Relaxed structures from a DFT study of these cases:
- tricarbonyl(trimethylenemethane)ruthenium adsorbed on a full inhibitor layer of acetic acid (bound by AcOH + OH* → C2H3O2* + H2O; 4.1 per nm²) on amorphous TiO2 with 4.1 OH per nm²
- the reaction Ru(tmm)(CO)3 → Ru(tmm)(CO)2* + CO (Ru(tmm)(CO)3 = tricarbonyl(trimethylenemethane)ruthenium) at a full inhibitor layer of acetic acid (bound by AcOH + OH* → C2H3O2* + H2O; 4.1 per nm²) on amorphous TiO2 with 4.1 OH per nm²
- the reaction [C2H3O2]* + Ru(tmm)(CO)3 → [C2H3O2]Ru(tmm)(CO)2* + CO (Ru(tmm)(CO)3 = tricarbonyl(trimethylenemethane)ruthenium) at a full inhibitor layer of acetic acid (bound by AcOH + OH* → C2H3O2* + H2O; 4.1 per nm²) on amorphous TiO2 with 4.1 OH per nm²
- tricarbonyl(trimethylenemethane)ruthenium adsorbed on a full inhibitor layer of acetic acid (bound by AcOH + OH* → C2H3O2* + H2O; 4.1 per nm²), less one molecule per cell, on amorphous TiO2 with 4.1 OH per nm²
- the reaction O-H* + Ru(tmm)(CO)3 → O-Ru(CO)3(tmm·H)* (Ru(tmm)(CO)3 = tricarbonyl(trimethylenemethane)ruthenium) at a full inhibitor layer of acetic acid (bound by AcOH + OH* → C2H3O2* + H2O; 4.1 per nm²), less one molecule per cell, on amorphous TiO2 with 4.1 OH per nm²
- the reaction Ru(tmm)(CO)3 → Ru(tmm)(CO)2* + CO (Ru(tmm)(CO)3 = tricarbonyl(trimethylenemethane)ruthenium) at a full inhibitor layer of acetic acid (bound by AcOH + OH* → C2H3O2* + H2O; 4.1 per nm²), less one molecule per cell, on amorphous TiO2 with 4.1 OH per nm²
- the reaction [C2H3O2]* + Ru(tmm)(CO)3 → [C2H3O2]Ru(tmm)(CO)2* + CO (Ru(tmm)(CO)3 = tricarbonyl(trimethylenemethane)ruthenium) at a full inhibitor layer of acetic acid (bound by AcOH + OH* → C2H3O2* + H2O; 4.1 per nm²), less one molecule per cell, on amorphous TiO2 with 4.1 OH per nm²

They can include metastable forms and reference structures, such as a clean host or a free molecule. Learned potentials proposed many of the starting structures, and made any amorphous part.

A slab (C18H24O83RuTi36), relaxed in r2SCAN+rVV10 with the first 47 atoms held:
162
Lattice="13 0 0 -6.5 11.2583 0 0 0 30" pbc="T T F"
O 7.145 3.862 6
O -3.152 5.491 6.403
O 4.19 3.112 6.476
O 3.922 0.177 6.751
Ti 8.773 4.061 6.781
O -2.293 8.465 6.923
O 9.6 2.466 7.042
Ti 5.65 3.967 7.07
Ti -2.344 6.75 7.475
Ti 3.905 1.723 7.724
O 5.365 5.664 7.66
Ti -2.189 10.043 7.885
O -0.652 6.258 7.987
Ti 9.406 1.253 8.396
O 8.118 4.448 8.43
O 4.618 8.38 8.356
O 4.009 11.092 8.418
O 5.609 2.754 8.466
O 7.615 0.843 8.588
O 2.293 1.978 8.579
O -0.467 9.516 8.633
O -3.709 9.711 8.83
Ti 5.281 6.845 9.042
O 4.681 0.531 9.054
O -3.212 6.684 9.059
O 7.301 7.459 9.077
O 1.489 4.777 9.332
O 6.505 10.214 9.357
Ti 4.756 9.804 9.48
Ti 6.247 1.338 9.596
Ti 8.244 5.801 9.605
Ti 0.101 5.889 9.558
Ti -5.105 9.102 9.731
O 9.809 2.031 9.945
O 3.756 6.204 9.909
Ti 1.299 1.832 10.098
Ti 0.307 9.35 10.187
O 2.165 9.78 10.227
O -0.526 1.768 10.281
O 6.402 5.481 10.282
O 0.693 7.411 10.531
Ti 2.87 4.807 10.566
O -1.097 5.112 10.661
O 4.293 3.589 10.766
O 5.373 8.192 10.752
O -0.17 11.157 10.923
O 1.778 0.325 10.963
O 8.949 4.98 11.129
Ti 10.964 1.426 11.198
O 6.753 2.59 11.2
O 4.343 10.743 11.236
O 1.83 3.09 11.312
O -1.359 8.938 11.296
O -4.352 8.704 11.395
Ti 5.784 4.283 11.462
Ti -2.418 4.846 11.86
Ti 2.635 10.238 11.927
O 1.959 5.511 12.094
O 8.814 0.815 12.214
O 10.855 2.955 12.243
O 4.683 5.727 12.298
Ti 1.561 7.326 12.271
Ti -2.823 8.53 12.301
O 0.928 9.333 12.337
Ti 5.168 7.661 12.416
O 3.15 8.161 12.363
O -2.445 6.7 12.515
Ti 2.321 0.2 12.729
Ti -0.678 10.368 12.68
Ti 7.465 1.868 12.804
O -2.582 10.539 12.787
O 6.855 7.205 12.954
Ti 1.828 3.512 13.167
O 6.301 0.705 13.484
O 6.121 4.06 13.455
O 5.539 9.297 13.454
O 11.456 0.954 13.552
O 2.287 1.788 13.586
O 0.171 3.747 13.678
O -5.181 10.388 13.68
O -2.304 4.678 13.796
O -3.718 8.146 14.05
Ti 7.446 8.569 14.002
O 3.024 10.086 13.953
Ti -1.418 2.847 14.096
Ti 4.632 5.161 14.086
O 1.238 7.358 14.103
O -0.914 9.033 14.086
O 8.17 2.725 14.324
O 3.125 4.284 14.285
Ti -3.012 6.312 14.356
O 4.284 7.068 14.351
Ti 4.792 10.649 14.48
Ti 2.908 8.397 14.789
O 8.371 5.595 14.875
Ti 7.185 4.3 15.218
Ti -0.272 7.858 15.275
O 0.006 2.043 15.51
O -1.691 6.78 15.489
O 10.572 2.84 15.587
O 6.809 8.097 15.648
H 4.053 1.087 15.694
O 5.691 5.466 15.674
O 6.204 11.095 15.75
O 5.852 2.775 15.828
O 4.286 9.008 15.851
H -1.383 10.921 15.874
C 0.326 0.938 15.977
O 1.407 9.192 15.976
O 10.103 0.284 16.079
C 6.074 1.565 16.097
Ti 8.941 2.22 16.052
Ti 5.269 7.36 16.134
C 4.893 0.662 16.237
O 7.243 1.078 16.269
O 2.921 6.935 16.359
O 0.75 6.542 16.604
H -4.457 11.177 16.719
H 2.132 1.713 16.806
O 8.182 3.661 16.756
C 1.946 6.251 16.829
C 1.494 0.841 16.909
O -0.496 8.952 16.974
C 0.706 9.328 17.048
H 3.095 4.51 17.248
C 10.252 0.46 17.335
H 4.631 0.584 17.296
C 2.28 5.081 17.693
O -4.223 7.676 17.68
H 5.152 10.125 17.694
O 9.575 1.398 17.848
H 1.401 4.46 17.842
H 1.12 0.794 17.935
C 8.485 6.579 17.872
O 5.35 7.437 17.973
H 1.512 10.899 18.183
C 4.652 10.929 18.217
C 1.274 9.842 18.306
H 2.186 9.284 18.531
H 11.88 0.363 18.645
H 10.73 3.61 18.57
Ru 8.182 4.855 18.587
H 2.64 5.462 18.651
C 6.322 4.812 18.862
H 4.059 10.547 19.049
C 10.345 4.487 19.079
H -2.031 5.372 19.05
C 4.798 7.734 19.147
H 0.553 9.722 19.11
O 5.217 4.726 19.187
O 3.601 7.804 19.314
H 8.863 2.279 19.671
H 6.428 8.855 19.915
C 8.53 3.211 20.1
C 9.422 4.321 20.153
C 5.823 7.994 20.209
H 6.508 7.146 20.27
H -3.663 6.466 20.541
C 8.767 5.543 20.552
H 7.749 3.154 20.849
H 5.342 8.177 21.166
H 7.996 5.481 21.311

A slab (C19H24O84RuTi36), relaxed in r2SCAN+rVV10 with the first 47 atoms held:
164
Lattice="13 0 0 -6.5 11.2583 0 0 0 30" pbc="T T F"
O 7.145 3.862 6
O -3.152 5.491 6.403
O 4.19 3.112 6.476
O 3.922 0.177 6.751
Ti 8.773 4.061 6.781
O -2.293 8.465 6.923
O 9.6 2.466 7.042
Ti 5.65 3.967 7.07
Ti -2.344 6.75 7.475
Ti 3.905 1.723 7.724
O 5.365 5.664 7.66
Ti -2.189 10.043 7.885
O -0.652 6.258 7.987
Ti 9.406 1.253 8.396
O 8.118 4.448 8.43
O 4.618 8.38 8.356
O 4.009 11.092 8.418
O 5.609 2.754 8.466
O 7.615 0.843 8.588
O 2.293 1.978 8.579
O -0.467 9.516 8.633
O -3.709 9.711 8.83
Ti 5.281 6.845 9.042
O 4.681 0.531 9.054
O -3.212 6.684 9.059
O 7.301 7.459 9.077
O 1.489 4.777 9.332
O 6.505 10.214 9.357
Ti 4.756 9.804 9.48
Ti 6.247 1.338 9.596
Ti 8.244 5.801 9.605
Ti 0.101 5.889 9.558
Ti -5.105 9.102 9.731
O 9.809 2.031 9.945
O 3.756 6.204 9.909
Ti 1.299 1.832 10.098
Ti 0.307 9.35 10.187
O 2.165 9.78 10.227
O -0.526 1.768 10.281
O 6.402 5.481 10.282
O 0.693 7.411 10.531
Ti 2.87 4.807 10.566
O -1.097 5.112 10.661
O 4.293 3.589 10.766
O 5.373 8.192 10.752
O -0.17 11.157 10.923
O 1.778 0.325 10.963
O 8.952 4.962 11.12
Ti 10.961 1.411 11.188
O 6.758 2.59 11.185
O 4.358 10.731 11.24
O 1.827 3.091 11.31
O -1.359 8.933 11.303
O -4.366 8.701 11.395
Ti 5.781 4.283 11.461
Ti -2.417 4.821 11.852
Ti 2.651 10.182 11.924
O 1.956 5.508 12.097
O 8.827 0.768 12.217
O 10.857 2.928 12.249
O 3.158 8.153 12.233
O 4.679 5.763 12.298
Ti 1.575 7.334 12.282
Ti -2.836 8.521 12.289
O 0.93 9.32 12.334
Ti 5.152 7.689 12.421
O -2.467 6.687 12.496
Ti 2.325 0.203 12.73
Ti -0.682 10.35 12.691
Ti 7.472 1.822 12.764
O -2.586 10.523 12.792
O 6.843 7.235 12.977
Ti 1.818 3.519 13.165
O 6.08 4.068 13.422
O 6.296 0.688 13.476
O 5.53 9.312 13.504
O 11.415 0.932 13.606
O 2.3 1.794 13.578
O 0.161 3.724 13.684
O -5.181 10.396 13.69
O -2.303 4.664 13.787
O -3.711 8.156 14.043
Ti 7.454 8.583 14.022
O 3.007 10.005 14.011
Ti -1.438 2.831 14.113
Ti 4.601 5.193 14.078
O 1.278 7.389 14.136
O -0.882 9.046 14.12
O 8.165 2.708 14.267
O 3.1 4.308 14.291
Ti -3.025 6.299 14.327
O 4.248 7.1 14.391
Ti 4.765 10.637 14.535
O 8.351 5.6 14.798
Ti 2.884 8.413 14.982
Ti 7.17 4.285 15.137
Ti -0.27 7.832 15.284
O -0.001 2.047 15.528
O -1.692 6.766 15.459
O 10.542 2.828 15.595
O 5.702 5.461 15.639
H 4.006 1.048 15.7
O 5.802 2.745 15.726
O 6.87 8.099 15.703
H -1.4 10.9 15.836
O 6.181 11.102 15.788
C 0.305 0.947 16.015
C 6.033 1.554 16.044
Ti 8.878 2.238 16.03
O 4.308 8.999 15.962
Ti 5.333 7.345 16.138
O 1.403 9.167 16.141
O 10.039 0.301 16.167
C 4.869 0.634 16.216
O 7.211 1.082 16.244
O 2.913 6.883 16.461
O 8.092 3.678 16.646
O 0.735 6.464 16.584
C 1.926 6.148 16.806
H -4.501 11.186 16.803
H 2.093 1.716 16.9
C 1.444 0.848 16.978
O -0.559 8.873 17.007
H 1.56 4.09 17.126
C 0.623 9.273 17.163
H 4.648 0.547 17.283
C 10.145 0.457 17.427
H 3.261 4.575 17.396
C 2.219 4.864 17.517
H 5.392 10.581 17.794
O 9.472 1.436 17.906
H 1.029 0.803 17.989
O 5.392 7.188 17.97
C -0.968 3.144 18.325
O -1.166 4.251 18.271
H 1.437 10.818 18.348
C 4.47 10.852 18.3
C 1.096 9.789 18.459
H 3.947 9.911 18.493
H 1.995 4.995 18.579
H 1.935 9.173 18.796
C 4.66 6.967 19.064
H 11.158 0.104 19.239
O 5.754 2.046 19.171
H 0.289 9.755 19.186
H 5.187 4.91 19.251
C 6.892 2.063 19.374
O 8.859 5.154 19.409
O 3.711 7.66 19.36
C 8.827 4.009 19.502
Ru 8.684 2.172 19.914
C 5.161 5.808 19.872
H 6.192 6.001 20.174
H 4.532 5.65 20.744
H 3.014 10.811 20.825
H 11.279 1.368 20.931
C 8.801 0.294 21.168
C 10.497 2.039 21.264
H 1.339 11.168 21.485
H 10.832 2.999 21.638
C 9.282 1.494 21.77
C 8.254 2.483 21.991
H 7.273 2.144 22.301
H 8.548 3.454 22.371

A slab (C18H24O83RuTi36), relaxed in r2SCAN+rVV10 with the first 47 atoms held:
162
Lattice="13 0 0 -6.5 11.2583 0 0 0 30" pbc="T T F"
O 7.145 3.862 6
O -3.152 5.491 6.403
O 4.19 3.112 6.476
O 3.922 0.177 6.751
Ti 8.773 4.061 6.781
O -2.293 8.465 6.923
O 9.6 2.466 7.042
Ti 5.65 3.967 7.07
Ti -2.344 6.75 7.475
Ti 3.905 1.723 7.724
O 5.365 5.664 7.66
Ti -2.189 10.043 7.885
O -0.652 6.258 7.987
Ti 9.406 1.253 8.396
O 8.118 4.448 8.43
O 4.618 8.38 8.356
O 4.009 11.092 8.418
O 5.609 2.754 8.466
O 7.615 0.843 8.588
O 2.293 1.978 8.579
O -0.467 9.516 8.633
O -3.709 9.711 8.83
Ti 5.281 6.845 9.042
O 4.681 0.531 9.054
O -3.212 6.684 9.059
O 7.301 7.459 9.077
O 1.489 4.777 9.332
O 6.505 10.214 9.357
Ti 4.756 9.804 9.48
Ti 6.247 1.338 9.596
Ti 8.244 5.801 9.605
Ti 0.101 5.889 9.558
Ti -5.105 9.102 9.731
O 9.809 2.031 9.945
O 3.756 6.204 9.909
Ti 1.299 1.832 10.098
Ti 0.307 9.35 10.187
O 2.165 9.78 10.227
O -0.526 1.768 10.281
O 6.402 5.481 10.282
O 0.693 7.411 10.531
Ti 2.87 4.807 10.566
O -1.097 5.112 10.661
O 4.293 3.589 10.766
O 5.373 8.192 10.752
O -0.17 11.157 10.923
O 1.778 0.325 10.963
O 8.952 4.962 11.12
Ti 10.96 1.411 11.188
O 6.759 2.589 11.186
O 4.356 10.731 11.24
O 1.828 3.091 11.31
O -1.359 8.933 11.301
O -4.367 8.701 11.396
Ti 5.782 4.282 11.46
Ti -2.417 4.821 11.852
Ti 2.649 10.184 11.925
O 1.955 5.508 12.098
O 8.825 0.769 12.219
O 10.855 2.928 12.25
O 3.156 8.151 12.236
O 4.678 5.76 12.298
Ti 1.573 7.333 12.282
Ti -2.835 8.522 12.288
O 0.929 9.321 12.334
Ti 5.15 7.686 12.419
O -2.466 6.688 12.495
Ti 2.323 0.203 12.73
Ti -0.682 10.355 12.688
Ti 7.473 1.827 12.769
O -2.586 10.525 12.789
O 6.842 7.231 12.975
Ti 1.818 3.517 13.166
O 6.082 4.065 13.422
O 6.297 0.691 13.478
O 5.53 9.308 13.5
O 11.414 0.93 13.607
O 2.298 1.792 13.58
O 0.16 3.721 13.681
O -5.183 10.396 13.688
O -2.3 4.666 13.787
O -3.711 8.156 14.041
Ti 7.454 8.581 14.016
O 3.008 10.002 14.008
Ti -1.439 2.832 14.114
Ti 4.604 5.187 14.077
O 1.272 7.39 14.138
O -0.885 9.052 14.117
O 8.168 2.709 14.275
O 3.102 4.304 14.292
Ti -3.022 6.302 14.327
O 4.245 7.095 14.391
Ti 4.765 10.634 14.531
O 8.354 5.603 14.799
Ti 2.884 8.407 14.976
Ti 7.175 4.286 15.139
Ti -0.272 7.843 15.284
O -0.011 2.047 15.529
O -1.692 6.775 15.459
O 10.542 2.831 15.596
O 5.703 5.462 15.639
H 4.005 1.062 15.735
O 5.807 2.748 15.73
O 6.871 8.1 15.699
H -1.402 10.911 15.831
O 6.184 11.099 15.788
C 0.298 0.949 16.017
Ti 8.885 2.244 16.04
O 4.309 8.997 15.956
C 6.039 1.558 16.055
Ti 5.335 7.346 16.134
O 1.406 9.174 16.137
O 10.04 0.296 16.162
C 4.875 0.639 16.232
O 7.217 1.088 16.257
O 2.907 6.884 16.466
O 0.726 6.486 16.6
O 8.094 3.685 16.651
C 1.914 6.171 16.838
H -4.504 11.204 16.821
H 2.075 1.736 16.907
C 1.434 0.863 16.988
O -0.558 8.893 17.004
C 0.628 9.281 17.16
H 4.67 0.534 17.301
H 3.166 4.509 17.344
C 10.152 0.445 17.422
H 1.401 4.203 17.453
C 2.197 4.926 17.618
H 5.408 10.587 17.806
O 9.5 1.434 17.907
H 1.02 0.817 17.999
O 5.402 7.199 17.966
C 4.464 10.823 18.291
H 3.957 9.863 18.429
H 1.441 10.815 18.363
C 1.108 9.782 18.461
H 2.215 5.189 18.679
H 1.953 9.167 18.784
C 4.69 6.952 19.067
O 5.802 2.131 19.158
H 5.162 4.882 19.221
H 0.306 9.732 19.192
H 11.108 0.039 19.256
C 6.938 2.118 19.37
O 9.027 5.142 19.384
O 3.738 7.629 19.388
C 8.945 4.001 19.496
C 5.213 5.78 19.842
Ru 8.73 2.173 19.919
H 6.269 5.936 20.067
H 4.643 5.639 20.756
H 2.985 10.784 20.821
H 11.301 1.29 20.945
C 8.792 0.286 21.163
C 10.535 1.983 21.273
H 1.32 11.184 21.478
H 10.894 2.931 21.653
C 9.304 1.469 21.772
C 8.304 2.484 21.997
H 7.313 2.17 22.302
H 8.623 3.445 22.382

A slab (C17H22O83RuTi36), relaxed in r2SCAN+rVV10 with the first 47 atoms held:
159
Lattice="13 0 0 -6.5 11.2583 0 0 0 30" pbc="T T F"
O 7.145 3.862 6
O -3.152 5.491 6.403
O 4.19 3.112 6.476
O 3.922 0.177 6.751
Ti 8.773 4.061 6.781
O -2.293 8.465 6.923
O 9.6 2.466 7.042
Ti 5.65 3.967 7.07
Ti -2.344 6.75 7.475
Ti 3.905 1.723 7.724
O 5.365 5.664 7.66
Ti -2.189 10.043 7.885
O -0.652 6.258 7.987
Ti 9.406 1.253 8.396
O 8.118 4.448 8.43
O 4.618 8.38 8.356
O 4.009 11.092 8.418
O 5.609 2.754 8.466
O 7.615 0.843 8.588
O 2.293 1.978 8.579
O -0.467 9.516 8.633
O -3.709 9.711 8.83
Ti 5.281 6.845 9.042
O 4.681 0.531 9.054
O -3.212 6.684 9.059
O 7.301 7.459 9.077
O 1.489 4.777 9.332
O 6.505 10.214 9.357
Ti 4.756 9.804 9.48
Ti 6.247 1.338 9.596
Ti 8.244 5.801 9.605
Ti 0.101 5.889 9.558
Ti -5.105 9.102 9.731
O 9.809 2.031 9.945
O 3.756 6.204 9.909
Ti 1.299 1.832 10.098
Ti 0.307 9.35 10.187
O 2.165 9.78 10.227
O -0.526 1.768 10.281
O 6.402 5.481 10.282
O 0.693 7.411 10.531
Ti 2.87 4.807 10.566
O -1.097 5.112 10.661
O 4.293 3.589 10.766
O 5.373 8.192 10.752
O -0.17 11.157 10.923
O 1.778 0.325 10.963
O 8.954 4.969 11.124
Ti 10.961 1.421 11.193
O 6.762 2.585 11.181
O 4.35 10.74 11.241
O 1.825 3.092 11.313
O -1.355 8.939 11.299
O -4.362 8.71 11.393
Ti 5.789 4.275 11.452
Ti -2.413 4.831 11.859
Ti 2.642 10.221 11.932
O 1.959 5.511 12.095
O 8.822 0.798 12.212
O 10.863 2.938 12.257
O 4.696 5.738 12.294
Ti 1.564 7.328 12.27
Ti -2.833 8.531 12.289
O 0.929 9.332 12.336
Ti 5.177 7.671 12.425
O 3.154 8.161 12.359
O -2.455 6.699 12.492
Ti 2.317 0.198 12.731
Ti -0.681 10.373 12.675
Ti 7.472 1.859 12.788
O -2.585 10.537 12.781
O 6.859 7.226 12.975
Ti 1.833 3.509 13.17
O 6.119 4.044 13.414
O 6.303 0.706 13.478
O 5.535 9.297 13.504
O 11.444 0.941 13.607
O 2.307 1.787 13.583
O 0.184 3.719 13.715
O -5.181 10.399 13.707
O -2.272 4.686 13.793
O -3.704 8.164 14.036
Ti 7.45 8.581 14.04
O 3.022 10.062 13.984
Ti -1.422 2.837 14.121
Ti 4.641 5.157 14.075
O 1.235 7.361 14.103
O -0.899 9.066 14.107
O 8.19 2.716 14.293
O 3.127 4.288 14.283
Ti -3.006 6.323 14.33
O 4.278 7.052 14.356
Ti 4.771 10.645 14.533
O 8.383 5.617 14.818
Ti 2.932 8.365 14.804
Ti 7.208 4.293 15.149
Ti -0.267 7.878 15.272
O -1.697 6.812 15.483
H 4.063 1.039 15.635
O 0.016 2.02 15.557
O 10.563 2.851 15.602
O 5.732 5.455 15.637
O 5.832 2.758 15.738
O 6.874 8.096 15.702
O 6.173 11.077 15.809
O 4.281 8.963 15.912
H -1.36 10.897 15.903
C 0.331 0.907 16.006
O 1.415 9.167 15.978
C 6.064 1.568 16.057
Ti 8.911 2.26 16.082
O 10.067 0.293 16.155
C 4.895 0.65 16.216
Ti 5.32 7.344 16.164
O 7.239 1.1 16.274
O 2.881 6.876 16.365
H -4.343 11.204 16.455
O 0.704 6.495 16.575
O 8.116 3.709 16.674
C 1.901 6.167 16.761
C 1.549 0.754 16.862
H 2.117 1.679 16.904
H 1.683 4.082 16.937
O -0.455 8.936 17.033
C 0.754 9.29 17.071
H 4.609 0.617 17.271
O -3.498 8.573 17.332
C 10.209 0.519 17.404
H -1.493 5.284 17.359
H 3.251 4.691 17.549
C 2.183 4.886 17.482
H 1.253 0.443 17.867
O 9.542 1.482 17.891
H 4.882 10.04 17.885
O 5.372 7.145 17.951
H 10.524 3.932 18.14
C -3.351 7.737 18.098
C -1.946 4.869 18.25
C 1.385 9.784 18.312
H 1.412 10.876 18.269
C 4.612 11.005 18.3
H 12.017 0.34 18.443
H 2.406 9.409 18.372
H 1.736 4.931 18.477
H 5.717 6.41 18.47
H -0.413 6.975 18.782
O 7.114 5.129 19.239
H 0.8 9.477 19.175
C 8.162 5.601 19.284
H 4.139 10.912 19.276
Ru -3.114 6.386 19.447
C -1.403 5.199 19.527
C -0.884 6.527 19.648
H 10.31 3.801 20.572
C -2.17 4.748 20.649
H -0.555 6.87 20.622
C -3.547 7.527 20.913
H -1.871 5.053 21.644
O -3.775 8.2 21.812

A slab (C17H22O83RuTi36), relaxed in r2SCAN+rVV10 with the first 47 atoms held:
159
Lattice="13 0 0 -6.5 11.2583 0 0 0 30" pbc="T T F"
O 7.145 3.862 6
O -3.152 5.491 6.403
O 4.19 3.112 6.476
O 3.922 0.177 6.751
Ti 8.773 4.061 6.781
O -2.293 8.465 6.923
O 9.6 2.466 7.042
Ti 5.65 3.967 7.07
Ti -2.344 6.75 7.475
Ti 3.905 1.723 7.724
O 5.365 5.664 7.66
Ti -2.189 10.043 7.885
O -0.652 6.258 7.987
Ti 9.406 1.253 8.396
O 8.118 4.448 8.43
O 4.618 8.38 8.356
O 4.009 11.092 8.418
O 5.609 2.754 8.466
O 7.615 0.843 8.588
O 2.293 1.978 8.579
O -0.467 9.516 8.633
O -3.709 9.711 8.83
Ti 5.281 6.845 9.042
O 4.681 0.531 9.054
O -3.212 6.684 9.059
O 7.301 7.459 9.077
O 1.489 4.777 9.332
O 6.505 10.214 9.357
Ti 4.756 9.804 9.48
Ti 6.247 1.338 9.596
Ti 8.244 5.801 9.605
Ti 0.101 5.889 9.558
Ti -5.105 9.102 9.731
O 9.809 2.031 9.945
O 3.756 6.204 9.909
Ti 1.299 1.832 10.098
Ti 0.307 9.35 10.187
O 2.165 9.78 10.227
O -0.526 1.768 10.281
O 6.402 5.481 10.282
O 0.693 7.411 10.531
Ti 2.87 4.807 10.566
O -1.097 5.112 10.661
O 4.293 3.589 10.766
O 5.373 8.192 10.752
O -0.17 11.157 10.923
O 1.778 0.325 10.963
O 8.952 4.975 11.127
Ti 10.961 1.421 11.194
O 6.763 2.585 11.181
O 4.351 10.739 11.241
O 1.828 3.09 11.313
O -1.356 8.94 11.295
O -4.367 8.701 11.391
Ti 5.789 4.274 11.451
Ti -2.413 4.831 11.856
Ti 2.643 10.215 11.931
O 1.956 5.511 12.096
O 8.822 0.793 12.212
O 10.854 2.938 12.255
O 4.688 5.745 12.29
Ti 1.56 7.327 12.279
O 3.148 8.159 12.326
Ti -2.833 8.525 12.281
O 0.926 9.33 12.339
Ti 5.159 7.675 12.422
O -2.437 6.698 12.492
Ti 2.316 0.194 12.733
Ti -0.682 10.369 12.675
Ti 7.473 1.854 12.787
O -2.588 10.528 12.785
O 6.844 7.22 12.981
Ti 1.826 3.505 13.168
O 6.113 4.052 13.406
O 6.3 0.701 13.477
O 5.533 9.294 13.505
O 11.434 0.943 13.609
O 2.295 1.78 13.587
O 0.174 3.713 13.697
O -5.188 10.388 13.696
O -2.27 4.687 13.788
O -3.718 8.146 14.014
Ti 7.447 8.574 14.027
O 3.022 10.056 13.983
Ti -1.434 2.839 14.122
Ti 4.627 5.167 14.069
O 1.237 7.364 14.121
O -0.9 9.055 14.114
O 8.183 2.718 14.289
O 3.123 4.283 14.284
Ti -2.999 6.318 14.33
O 4.242 7.055 14.366
Ti 4.773 10.645 14.537
O 8.391 5.617 14.83
Ti 2.923 8.385 14.848
Ti 7.199 4.292 15.13
Ti -0.269 7.875 15.283
O -1.708 6.811 15.502
O -0.039 2.052 15.561
O 10.541 2.875 15.601
O 5.729 5.461 15.619
O 5.819 2.766 15.719
O 6.873 8.082 15.711
H 4.022 1.098 15.75
H -1.394 10.939 15.823
O 6.182 11.098 15.816
O 4.297 8.992 15.903
O 1.395 9.183 16.001
O 10.069 0.303 16.143
C 0.269 0.958 16.059
C 6.056 1.581 16.056
Ti 8.905 2.275 16.098
C 4.891 0.663 16.236
Ti 5.329 7.344 16.163
O 7.23 1.114 16.269
O 2.904 6.943 16.441
H 2.224 0.365 16.495
O 0.731 6.507 16.622
O -3.481 9.341 16.575
O 8.083 3.716 16.672
H 2.609 4.24 16.849
C 1.929 6.22 16.843
C 1.418 0.883 17.012
O -0.484 8.943 17.037
C 0.719 9.312 17.086
H 4.692 0.538 17.305
H 1.75 1.874 17.309
C 10.193 0.514 17.398
C 2.276 4.972 17.591
C -3.591 8.855 17.602
H 8.532 5.806 17.786
H 1.161 0.273 17.879
O 9.521 1.472 17.885
H -2.035 6.244 17.901
H 4.859 10.03 17.874
O 5.423 7.202 17.97
H 1.407 4.582 18.115
H 3.109 5.157 18.268
C 1.329 9.829 18.327
H 1.38 10.919 18.254
C 4.579 10.987 18.299
H 6.299 7.308 18.367
H 2.342 9.439 18.42
H 11.979 0.32 18.478
C 8.463 6.068 18.834
C -2.161 6.461 18.955
H 0.72 9.561 19.186
H 7.525 5.821 19.321
H 4.089 10.875 19.265
Ru -3.666 8.082 19.353
H -1.25 6.583 19.528
C -3.347 6.043 19.628
C 7.753 8.977 19.948
C -2.398 9.303 20.081
O 6.807 9.518 20.304
O -1.596 10.005 20.504
C -3.503 6.531 20.964
H 8.567 6.338 21.484
H -2.623 6.637 21.587
